Relaxed structures: Hg0.0625Zn0.9375Te/MgSe on Zn0.875Cd0.125Te(001)

Each layer is strained to the substrate's lattice, and an alloy is one quasirandom cell.

Bulk Hg0.0625Zn0.9375Te, strained in its (001) plane (Hg0.0625Zn0.9375Te), relaxed in r2SCAN+rVV10:
{"group": "Pmm2", "cell": {"a": 8.686, "b": 8.686, "c": 12.165}, "sites": [["Hg", "1a", 0, 0, 0.0623], ["Te", "2e", 0.2501, 0, 0.6873], ["Te", "2e", 0.2617, 0, 0.1952], ["Te", "2f", 0.2499, 0.5, 0.1876], ["Te", "2f", 0.2513, 0.5, 0.6853], ["Te", "2g", 0, 0.25, 0.4378], ["Te", "2g", 0, 0.2619, 0.9296], ["Te", "2h", 0.5, 0.25, 0.9374], ["Te", "2h", 0.5, 0.2513, 0.4396], ["Zn", "1a", 0, 0, 0.5627], ["Zn", "1b", 0, 0.5, 0.0631], ["Zn", "1b", 0, 0.5, 0.5622], ["Zn", "1c", 0.5, 0, 0.062], ["Zn", "1c", 0.5, 0, 0.5629], ["Zn", "1d", 0.5, 0.5, 0.0626], ["Zn", "1d", 0.5, 0.5, 0.5624], ["Zn", "4i", 0.2511, 0.2526, 0.3149], ["Zn", "4i", 0.2526, 0.2513, 0.8102]]}

A superlattice of the two layers (2 Hg, 24 Mg, 24 Se, 24 Te and 22 Zn atoms), relaxed in r2SCAN:
96
Lattice="8.6861 0 0 0 8.6861 0 0 0 35.1621" pbc="T T T"
Hg 0 0 0.743
Zn 4.343 0 0.734
Zn 0 4.343 0.74
Zn 4.343 4.343 0.769
Te 2.274 0 2.348
Te 6.412 0 2.348
Te 2.163 4.343 2.27
Te 6.523 4.343 2.27
Zn 2.179 2.192 3.812
Zn 6.507 2.192 3.812
Zn 2.179 6.494 3.812
Zn 6.507 6.494 3.812
Te 0 2.17 5.315
Te 4.343 2.178 5.331
Te 0 6.516 5.315
Te 4.343 6.508 5.331
Zn 0 0 6.841
Zn 4.343 0 6.842
Zn 0 4.343 6.834
Zn 4.343 4.343 6.832
Te 2.183 4.343 8.333
Te 6.503 4.343 8.333
Te 2.172 0 8.358
Te 6.514 0 8.358
Zn 2.191 2.182 9.86
Zn 6.495 2.182 9.861
Zn 2.191 6.504 9.86
Zn 6.495 6.504 9.861
Te 0 2.274 11.318
Te 0 6.413 11.318
Te 4.343 2.171 11.405
Te 4.343 6.515 11.405
Hg 0 0 12.944
Zn 4.343 0 12.926
Zn 0 4.343 12.944
Zn 4.343 4.343 12.932
Te 2.174 4.343 14.453
Te 6.512 4.343 14.453
Te 2.28 0 14.554
Te 6.407 0 14.554
Zn 2.186 2.198 16.012
Zn 6.5 2.198 16.012
Zn 2.186 6.488 16.012
Zn 6.5 6.488 16.012
Te 0 2.176 17.493
Te 4.343 2.198 17.538
Te 0 6.51 17.493
Te 4.343 6.488 17.538
Mg 0 0 19.194
Mg 4.343 0 19.205
Mg 0 4.343 19.204
Mg 4.343 4.343 19.255
Se 2.168 0 20.606
Se 6.519 0 20.606
Se 2.158 4.343 20.627
Se 6.528 4.343 20.627
Mg 2.168 2.167 22.018
Mg 6.518 2.167 22.018
Mg 2.168 6.52 22.018
Mg 6.518 6.52 22.018
Se 0 2.17 23.409
Se 4.343 2.171 23.403
Se 0 6.516 23.409
Se 4.343 6.515 23.403
Mg 0 0 24.802
Mg 4.343 0 24.802
Mg 0 4.343 24.803
Mg 4.343 4.343 24.803
Se 2.169 0 26.189
Se 6.517 0 26.189
Se 2.17 4.343 26.196
Se 6.516 4.343 26.196
Mg 2.165 2.167 27.59
Mg 6.521 2.167 27.59
Mg 2.165 6.519 27.59
Mg 6.521 6.519 27.59
Se 0 2.166 28.994
Se 4.343 2.156 28.967
Se 0 6.52 28.994
Se 4.343 6.53 28.967
Mg 4.343 4.343 30.331
Mg 0 0 30.407
Mg 4.343 0 30.39
Mg 0 4.343 30.389
Se 2.201 4.343 31.741
Se 6.485 4.343 31.741
Se 2.178 0 31.801
Se 6.508 0 31.801
Mg 2.202 2.195 33.168
Mg 6.484 2.195 33.168
Mg 2.202 6.491 33.168
Mg 6.484 6.491 33.168
Se 0 2.312 34.486
Se 0 6.374 34.486
Se 4.343 2.177 34.618
Se 4.343 6.509 34.618
